Relaxed structures: P42/nmc Zn3P2(001) on R-3m NaYS2(10-14)

1 cell of Zn3P2(001) on 2 of NaYS2(10-14), with [010] along [1-210]; the film is strained by −0.1% and −1.0% in the plane and +0.5% along its normal. The learned potential PET-MAD placed the film on the substrate, for up to three pairs of terminations. DFT then relaxed up to 6 Å on each side of the interface, with the rest of the substrate held and the rest of the film rigid, and the same atoms of each slab alone.

The interface (14 Na, 32 P, 28 S, 14 Y and 48 Zn atoms), relaxed in r2SCAN+rVV10:
136
Lattice="7.9174 0 0 0 7.9919 0 0 0 56" pbc="T T F"
S 1.982 6.346 6.585
S 5.941 6.346 6.585
Na 0.003 4.247 6.706
Na 3.962 4.247 6.706
S 1.98 2.053 6.784
S 5.938 2.053 6.784
Y 0.002 0.126 6.869
Y 3.96 0.126 6.869
S 0 0.292 9.509
S 3.959 0.292 9.509
Y 1.979 2.21 9.514
Y 5.938 2.21 9.514
Na 1.978 6.169 9.503
Na 5.936 6.169 9.503
S 3.958 4.085 9.604
S 7.916 4.085 9.604
Na 0 0.148 12.346
Na 3.959 0.148 12.346
S 1.979 2.248 12.275
S 5.938 2.248 12.275
Y 0 4.144 12.346
Y 3.959 4.144 12.346
S 1.979 6.041 12.416
S 5.938 6.041 12.416
S 0 4.208 15.087
S 3.959 4.208 15.087
S 0 0.01 15.229
S 3.959 0.01 15.229
Na 1.979 2.109 15.158
Na 5.938 2.109 15.158
Y 1.979 6.105 15.158
Y 5.938 6.105 15.158
S 1.979 6.169 17.899
S 5.938 6.169 17.899
Y 0 0.074 17.97
Y 3.959 0.074 17.97
S 1.979 1.971 18.041
S 5.938 1.971 18.041
Na 0 4.07 17.97
Na 3.959 4.07 17.97
S 0.002 0.14 20.718
S 3.96 0.14 20.716
Y 1.981 2.036 20.783
Y 5.939 2.036 20.783
S 0.002 3.942 20.848
Na 1.983 6.036 20.782
Na 5.938 6.036 20.781
S 3.961 3.942 20.864
S 1.983 2.112 23.512
S 5.941 2.112 23.512
Na 0.004 0.022 23.617
Na 3.962 0.021 23.618
Y 0.004 3.984 23.567
Y 3.962 3.972 23.585
S 1.989 5.922 23.725
S 5.937 5.923 23.721
Zn 1.989 4.998 25.887
Zn 5.94 5.002 25.883
P 0.005 4.057 26.437
P 3.966 4.097 26.52
Zn 0.005 5.696 28.141
Zn 0.011 2.515 28.154
Zn 3.982 2.603 28.317
Zn 3.97 5.646 28.328
P 1.963 2.122 29.293
P 5.989 2.09 29.296
P 5.988 6.147 29.304
P 1.948 6.176 29.285
Zn 5.714 0.131 30.52
Zn 2.25 0.156 30.502
Zn 2.227 4.146 30.562
Zn 5.732 4.106 30.57
Zn 0.04 2.164 31.017
Zn 0.027 6.128 31.033
P 3.971 0.134 32.099
P 0.014 0.153 32.12
P 0.015 4.143 32.195
P 3.974 4.133 32.188
Zn 3.959 2.103 33.302
Zn 3.988 6.163 33.304
Zn 1.751 0.106 33.659
Zn 6.194 0.182 33.661
Zn 1.758 4.112 33.779
Zn 6.188 4.166 33.782
P 2.001 2.067 34.975
P 5.877 2.133 34.984
P 2.069 6.146 34.979
P 5.947 6.213 34.977
Zn 7.904 2.39 36.188
Zn 0.046 5.893 36.188
Zn 3.933 2.397 36.311
Zn 4.013 5.884 36.31
Zn 2.034 0.132 36.642
Zn 5.923 0.157 36.644
P 0.02 0.145 37.769
P 0.021 4.141 37.757
P 3.978 0.144 37.887
P 3.978 4.142 37.874
Zn 5.992 4.125 38.998
Zn 1.965 4.154 39
Zn 0.057 1.884 39.336
Zn 7.893 6.388 39.33
Zn 4.001 1.894 39.456
Zn 3.942 6.384 39.455
P 6.029 2.147 40.662
P 1.987 2.216 40.67
P 1.917 6.127 40.664
P 5.961 6.06 40.665
Zn 5.714 0.112 41.861
Zn 2.223 0.169 41.868
Zn 5.706 4.1 41.979
Zn 2.234 4.176 41.988
Zn 0.024 2.171 42.344
Zn 7.912 6.103 42.342
P 3.971 0.137 43.442
P 0.012 0.141 43.457
P 0.012 4.138 43.569
P 3.974 4.133 43.555
Zn 3.963 6.16 44.616
Zn 3.917 2.108 44.663
Zn 6.148 0.151 45.023
Zn 1.757 0.196 45.06
Zn 6.161 4.017 45.107
Zn 1.713 4.131 45.195
P 5.925 6.055 46.228
P 5.853 2.089 46.377
P 2.073 2.16 46.381
P 2.055 6.161 46.361
Zn 7.842 6.73 47.222
Zn 0.006 1.662 47.268
Zn 4.138 6.599 47.502
Zn 3.954 1.592 47.632
Zn 2.001 7.03 48.725
P 0.146 0.252 49.136
Zn 5.99 7.591 49.251
P 3.875 0.104 49.445

The strained slab of P42/nmc Zn3P2(001) alone (32 P and 48 Zn atoms), relaxed in r2SCAN+rVV10:
80
Lattice="7.9174 0 0 0 7.9919 0 0 0 38.4" pbc="T T F"
P 7.817 4.183 7.582
P 4.099 4.071 7.833
Zn 2.016 4.718 7.758
Zn 5.958 5.248 8.316
Zn 0.004 2.692 9.399
Zn 0.164 5.654 9.545
Zn 3.967 2.659 9.713
Zn 3.87 5.518 9.786
P 6.024 2.115 10.617
P 1.908 2.196 10.644
P 5.99 6.125 10.676
P 1.964 6.235 10.79
Zn 5.678 0.162 11.822
Zn 2.203 0.278 11.926
Zn 2.177 4.147 12
Zn 5.722 4.069 11.96
Zn 7.879 2.132 12.349
Zn 0.014 6.096 12.443
P 3.988 0.147 13.459
P 7.916 0.134 13.499
P 3.967 4.139 13.566
P 7.909 4.097 13.576
Zn 3.952 2.109 14.68
Zn 3.982 6.169 14.683
Zn 1.744 0.112 15.037
Zn 6.188 0.188 15.04
Zn 1.751 4.118 15.158
Zn 6.181 4.172 15.16
P 1.995 2.073 16.353
P 5.87 2.139 16.362
P 2.063 6.152 16.358
P 5.94 6.219 16.356
Zn 7.898 2.396 17.567
Zn 0.039 5.898 17.566
Zn 3.926 2.403 17.689
Zn 4.007 5.889 17.688
Zn 2.027 0.138 18.02
Zn 5.917 0.163 18.023
P 0.014 0.151 19.147
P 0.014 4.147 19.135
P 3.971 0.15 19.265
P 3.971 4.148 19.253
Zn 5.985 4.13 20.376
Zn 1.958 4.16 20.378
Zn 0.05 1.89 20.714
Zn 7.887 6.394 20.708
Zn 3.994 1.9 20.835
Zn 3.936 6.39 20.834
P 1.981 2.222 22.048
P 6.023 2.153 22.04
P 1.91 6.133 22.042
P 5.954 6.066 22.043
Zn 5.708 0.118 23.24
Zn 2.216 0.175 23.246
Zn 5.7 4.106 23.358
Zn 2.227 4.182 23.366
Zn 0.018 2.177 23.722
Zn 7.905 6.109 23.72
P 0.006 0.147 24.835
P 3.965 0.142 24.82
P 0.006 4.144 24.948
P 3.967 4.139 24.933
Zn 3.91 2.114 26.041
Zn 3.956 6.166 25.995
Zn 1.75 0.202 26.438
Zn 6.141 0.157 26.402
Zn 6.155 4.023 26.485
Zn 1.706 4.137 26.573
P 5.918 6.061 27.607
P 2.049 6.167 27.739
P 5.846 2.095 27.756
P 2.067 2.166 27.759
Zn 0 1.668 28.646
Zn 7.835 6.736 28.6
Zn 4.131 6.605 28.88
Zn 3.948 1.598 29.01
Zn 1.995 7.036 30.103
P 0.14 0.258 30.515
Zn 5.984 7.596 30.629
P 3.869 0.109 30.823

The interface (14 Na, 32 P, 28 S, 14 Y and 48 Zn atoms), relaxed in r2SCAN+rVV10:
136
Lattice="7.9174 0 0 0 7.9919 0 0 0 57.6" pbc="T T F"
S 1.982 6.346 7.169
S 5.941 6.346 7.169
Na 0.003 4.247 7.29
Na 3.962 4.247 7.29
S 1.98 2.053 7.367
S 5.938 2.053 7.367
Y 0.002 0.126 7.453
Y 3.96 0.126 7.453
S 0 0.292 10.093
S 3.959 0.292 10.093
Y 1.979 2.21 10.098
Y 5.938 2.21 10.098
Na 1.978 6.169 10.087
Na 5.936 6.169 10.087
S 3.958 4.085 10.188
S 7.916 4.085 10.188
Na 0 0.148 12.93
Na 3.959 0.148 12.93
S 1.979 2.248 12.859
S 5.938 2.248 12.859
Y 0 4.144 12.93
Y 3.959 4.144 12.93
S 1.979 6.041 13
S 5.938 6.041 13
Na 1.979 2.109 15.742
Na 5.938 2.109 15.742
S 0 4.208 15.671
S 3.959 4.208 15.671
Y 1.979 6.105 15.742
Y 5.938 6.105 15.742
S 0 0.01 15.813
S 3.959 0.01 15.813
S 1.979 6.169 18.483
S 5.938 6.169 18.483
Y 0 0.074 18.554
Y 3.959 0.074 18.554
S 1.979 1.971 18.625
S 5.938 1.971 18.625
Na 0 4.07 18.554
Na 3.959 4.07 18.554
S 3.957 0.141 21.301
S 7.915 0.141 21.302
Y 1.978 2.037 21.368
Y 5.936 2.037 21.368
S 3.956 3.943 21.449
S 7.915 3.943 21.433
Na 1.98 6.036 21.366
Na 5.934 6.036 21.366
S 1.976 2.114 24.098
S 5.934 2.114 24.098
Na 3.954 0.024 24.206
Na 7.913 0.023 24.203
Y 3.955 3.974 24.171
Y 7.913 3.986 24.153
S 1.98 5.924 24.31
S 5.928 5.925 24.308
Zn 1.978 5.008 26.473
Zn 5.929 5.01 26.472
P 7.911 4.064 27.023
P 3.954 4.105 27.108
Zn 7.905 2.487 28.708
Zn 7.916 5.737 28.696
Zn 3.951 2.583 28.882
Zn 3.953 5.683 28.893
P 5.963 2.065 29.849
P 1.934 6.223 29.845
P 5.978 6.195 29.849
P 1.933 2.094 29.852
Zn 5.662 0.138 31.133
Zn 2.242 0.171 31.132
Zn 5.736 4.124 31.051
Zn 2.167 4.151 31.052
Zn 7.904 2.128 31.577
Zn 0 6.186 31.592
P 3.952 4.145 32.629
P 3.952 0.148 32.748
P 7.909 4.155 32.667
P 7.909 0.164 32.771
Zn 3.966 2.178 33.864
Zn 3.937 6.11 33.862
Zn 1.729 4.112 34.219
Zn 6.173 4.189 34.221
Zn 1.736 0.126 34.339
Zn 6.166 0.18 34.342
P 2.047 2.161 35.539
P 5.925 2.228 35.537
P 1.979 6.073 35.535
P 5.855 6.139 35.544
Zn 0.024 1.907 36.748
Zn 7.882 6.396 36.748
Zn 3.991 1.898 36.87
Zn 3.911 6.404 36.871
Zn 2.012 4.139 37.202
Zn 5.901 4.163 37.204
P 7.916 0.155 38.317
P 7.916 4.151 38.329
P 3.956 0.156 38.434
P 3.956 4.15 38.447
Zn 5.97 0.139 39.558
Zn 1.943 0.168 39.56
Zn 7.871 2.403 39.889
Zn 0.035 5.891 39.895
Zn 3.92 2.399 40.015
Zn 3.979 5.9 40.016
P 1.895 2.141 41.224
P 5.939 2.075 41.225
P 1.965 6.223 41.23
P 6.007 6.153 41.222
Zn 5.692 4.118 42.421
Zn 2.201 4.175 42.428
Zn 5.684 0.114 42.539
Zn 2.212 0.191 42.548
Zn 7.89 2.118 42.902
Zn 0.002 6.178 42.904
P 3.95 4.143 44.002
P 7.908 4.147 44.017
P 3.952 0.148 44.115
P 7.908 0.153 44.129
Zn 3.96 2.177 45.182
Zn 3.946 6.11 45.188
Zn 1.717 4.138 45.631
Zn 6.182 4.177 45.631
Zn 1.787 0.139 45.68
Zn 6.115 0.171 45.682
P 2.042 2.189 46.905
P 5.863 2.227 46.911
P 2.051 6.084 46.914
P 5.843 6.121 46.913
Zn 7.908 1.792 47.801
Zn 7.91 6.51 47.777
Zn 3.955 1.817 48.106
Zn 3.944 6.564 48.123
P 7.915 0.142 49.503
P 3.955 0.22 49.817
Zn 5.993 0.023 50.447
Zn 1.918 0.035 50.453

The strained slab of P42/nmc Zn3P2(001) alone (32 P and 48 Zn atoms), relaxed in r2SCAN+rVV10:
80
Lattice="7.9174 0 0 0 7.9919 0 0 0 38.4" pbc="T T F"
P 7.79 4.183 7.369
Zn 1.99 4.714 7.535
P 4.077 4.081 7.621
Zn 5.934 5.273 8.078
Zn 7.888 2.668 9.163
Zn 0.141 5.681 9.308
Zn 3.942 2.642 9.479
Zn 3.855 5.55 9.556
P 5.994 2.079 10.378
P 1.879 2.17 10.397
P 5.974 6.166 10.434
P 1.945 6.272 10.544
Zn 5.737 4.081 11.647
Zn 5.621 0.164 11.659
Zn 2.201 0.29 11.742
Zn 2.134 4.153 11.695
Zn 7.85 2.097 12.108
Zn 0.012 6.155 12.205
P 3.958 4.149 13.217
P 7.891 4.111 13.249
P 7.893 0.149 13.347
P 3.947 0.155 13.324
Zn 3.962 2.185 14.441
Zn 3.932 6.117 14.439
Zn 1.724 4.12 14.796
Zn 6.168 4.196 14.798
Zn 1.731 0.134 14.916
Zn 6.161 0.188 14.919
P 2.043 2.168 16.116
P 5.92 2.235 16.114
P 1.975 6.08 16.112
P 5.851 6.146 16.12
Zn 0.019 1.914 17.325
Zn 7.878 6.403 17.325
Zn 3.987 1.905 17.446
Zn 3.906 6.411 17.448
Zn 2.007 4.146 17.779
Zn 5.897 4.17 17.781
P 7.912 0.162 18.893
P 7.911 4.158 18.905
P 3.951 0.164 19.011
P 3.952 4.157 19.024
Zn 5.965 0.146 20.134
Zn 1.938 0.175 20.137
Zn 7.867 2.41 20.466
Zn 0.03 5.898 20.472
Zn 3.916 2.406 20.592
Zn 3.975 5.908 20.593
P 1.89 2.149 21.801
P 5.934 2.082 21.801
P 1.961 6.23 21.806
P 6.003 6.16 21.799
Zn 5.688 4.126 22.998
Zn 2.196 4.182 23.005
Zn 5.68 0.121 23.116
Zn 2.207 0.198 23.125
Zn 7.885 2.125 23.479
Zn 7.915 6.185 23.481
P 3.945 4.15 24.579
P 7.903 4.154 24.594
P 3.947 0.155 24.692
P 7.903 0.16 24.706
Zn 3.956 2.184 25.759
Zn 3.942 6.117 25.764
Zn 1.713 4.145 26.208
Zn 6.178 4.184 26.208
Zn 1.782 0.146 26.257
Zn 6.11 0.179 26.259
P 2.037 2.196 27.482
P 5.859 2.234 27.488
P 2.047 6.091 27.491
P 5.838 6.128 27.489
Zn 7.903 1.799 28.378
Zn 7.905 6.517 28.354
Zn 3.95 1.824 28.683
Zn 3.939 6.572 28.7
P 7.91 0.15 30.08
P 3.951 0.227 30.394
Zn 1.913 0.042 31.03
Zn 5.989 0.03 31.023
